Relaxed point defects in SrNiO2 (C2/c)

Each is one defect in a periodic cell, named by the atoms that it adds and removes. Nearby atoms may have rearranged, and its site needn't be the most stable one. Unless it was free, the lattice is the bulk crystal's, which may come from another functional.

Ni in place of one O atom (Ni13O23Sr12, charge +1, atomic moments summing to 1.1 μB), loosely relaxed in r2SCAN:
48
Lattice="8.5861 4.1842 -0.3221 -0.9269 8.3684 4.9267 -0.9269 -8.3684 4.9267" pbc="T T T"
O 7.255 4.884 0.627
O 4.094 0.712 0.839
Sr 5.615 2.909 0.901
Ni 2.451 1.666 1.088
Ni -0.388 -0.041 2.34
Ni 5.11 0.068 2.331
Ni 2.335 3.981 2.351
O 6.686 3.534 3.035
O 0.952 -4.873 3.299
Sr 7.878 1.214 3.331
O 3.749 7.58 3.309
Sr 5.05 -2.846 3.445
O 3.666 -0.545 3.351
O 0.848 3.568 3.412
Sr 4.982 5.357 3.491
Sr 7.817 9.717 3.456
O 0.553 -0.758 3.822
O 6.107 -0.536 3.79
O 6.166 7.72 3.813
O 3.3 3.501 3.873
Sr 1.933 1.286 3.965
Ni 7.68 4.106 4.489
Ni 1.915 -4.375 4.812
Ni 4.665 0.038 4.821
Ni 1.877 4.211 4.834
Ni 4.679 8.29 4.783
Ni -0.773 -8.213 4.92
O 6.245 4.725 5.534
O 0.452 -3.734 5.793
O 0.424 4.826 5.85
Sr 7.378 7.035 5.834
O 3.217 0.604 5.896
Sr 1.693 -1.477 6.024
Sr 7.219 -1.202 5.959
Sr 4.537 2.912 5.988
Sr 1.648 7.04 6.112
O 0.115 0.55 6.235
O 5.659 8.939 6.22
O 2.886 -3.765 6.302
O 5.67 0.662 6.291
O 2.905 4.85 6.271
Ni 4.256 -0.051 7.286
Ni -1.33 -0.02 7.338
Ni 1.459 4.19 7.273
O 5.791 3.631 8.038
Sr 1.402 1.24 8.189
O 2.489 3.547 8.697
O -0.314 -0.564 8.823

Ni in place of one O atom (Ni13O23Sr12, charge -1, atomic moments summing to 3.1 μB), loosely relaxed in r2SCAN:
48
Lattice="8.5861 4.1842 -0.3221 -0.9269 8.3684 4.9267 -0.9269 -8.3684 4.9267" pbc="T T T"
O 7.264 4.886 0.611
O 3.95 0.876 0.972
Ni 2.107 1.409 0.979
Sr 5.56 2.892 0.989
Ni 5.083 0.078 2.334
Ni -0.352 -0.069 2.361
Ni 2.332 4.028 2.363
O 6.576 3.445 3.17
O 0.952 -4.83 3.291
O 3.759 7.561 3.254
Sr 5.122 -2.903 3.434
O 3.666 -0.614 3.351
Sr 7.829 1.233 3.395
O 0.867 3.57 3.43
Sr 5.027 5.405 3.459
Sr 7.793 9.722 3.47
O 6.337 7.619 3.643
O 6.104 -0.578 3.782
O 0.527 -0.763 3.916
Sr 1.969 1.249 3.896
O 3.323 3.502 3.852
Ni 7.652 4.138 4.521
Ni 1.893 -4.326 4.82
Ni 4.661 0.009 4.804
Ni 1.906 4.189 4.838
Ni 4.726 8.272 4.774
Ni -0.694 -8.185 4.91
O 6.225 4.82 5.567
O 0.416 -3.719 5.817
O 0.457 4.834 5.837
Sr 7.359 7.082 5.826
O 3.222 0.615 5.875
Sr 4.631 2.908 5.87
Sr 1.79 7.019 6.002
Sr 1.636 -1.443 6.081
Sr 7.16 -1.228 6.073
O 0.107 0.635 6.249
O 5.685 0.694 6.241
O 2.871 -3.707 6.3
O 2.952 4.794 6.277
O 5.669 8.99 6.279
Ni -1.329 0.004 7.335
Ni 4.283 -0.049 7.261
Ni 1.477 4.206 7.278
O 5.792 3.565 7.985
Sr 1.45 1.269 8.21
O 2.478 3.58 8.731
O -0.269 -0.59 8.766

Ni in place of one O atom (Ni13O23Sr12, charge -3, atomic moments summing to 5.2 μB), loosely relaxed in r2SCAN:
48
Lattice="8.5861 4.1842 -0.3221 -0.9269 8.3684 4.9267 -0.9269 -8.3684 4.9267" pbc="T T T"
Ni 8.472 4.066 -0.278
O 7.041 4.771 0.745
Ni 1.486 0.968 1.108
O 3.21 1.461 1.091
Sr 5.33 2.82 1.156
Ni 5.307 -0.102 2.264
Ni 2.396 4.241 2.332
Ni -0.358 -0.043 2.39
O 3.748 -0.792 3.17
O 0.971 -4.765 3.282
O 6.561 3.375 3.301
O 3.856 7.674 3.293
Sr 7.835 1.225 3.422
O 0.982 3.617 3.368
Sr 5.167 5.469 3.359
O 6.559 7.515 3.411
Sr 7.841 9.704 3.431
Sr 5.076 -2.953 3.507
Sr 2.292 1.268 3.667
O 6.396 -0.812 3.765
O 3.438 3.597 3.751
O 0.566 -0.623 3.939
Ni 4.816 -0.014 4.675
Ni 1.918 -4.139 4.783
Ni 1.997 4.178 4.796
Ni 4.805 8.257 4.795
Ni -0.909 -0.02 4.906
O 6.242 4.88 5.571
O 0.452 -3.545 5.808
O 3.279 0.718 5.848
Sr 4.713 2.901 5.763
O 0.553 4.818 5.792
Sr 1.988 6.996 5.849
Sr 7.413 7.108 5.776
Sr 1.727 -1.27 6.045
Sr 7.187 -1.255 6.077
O 2.921 -3.496 6.24
O 5.822 0.775 6.215
O 5.8 9.056 6.15
O 3.016 4.735 6.268
O 0.09 0.659 6.368
Ni 4.393 0.005 7.188
Ni 1.523 4.188 7.258
Ni -1.38 0.028 7.373
O 5.693 3.512 7.899
Sr 1.357 1.329 8.407
O -0.395 -0.63 8.824
O 2.472 3.574 8.762
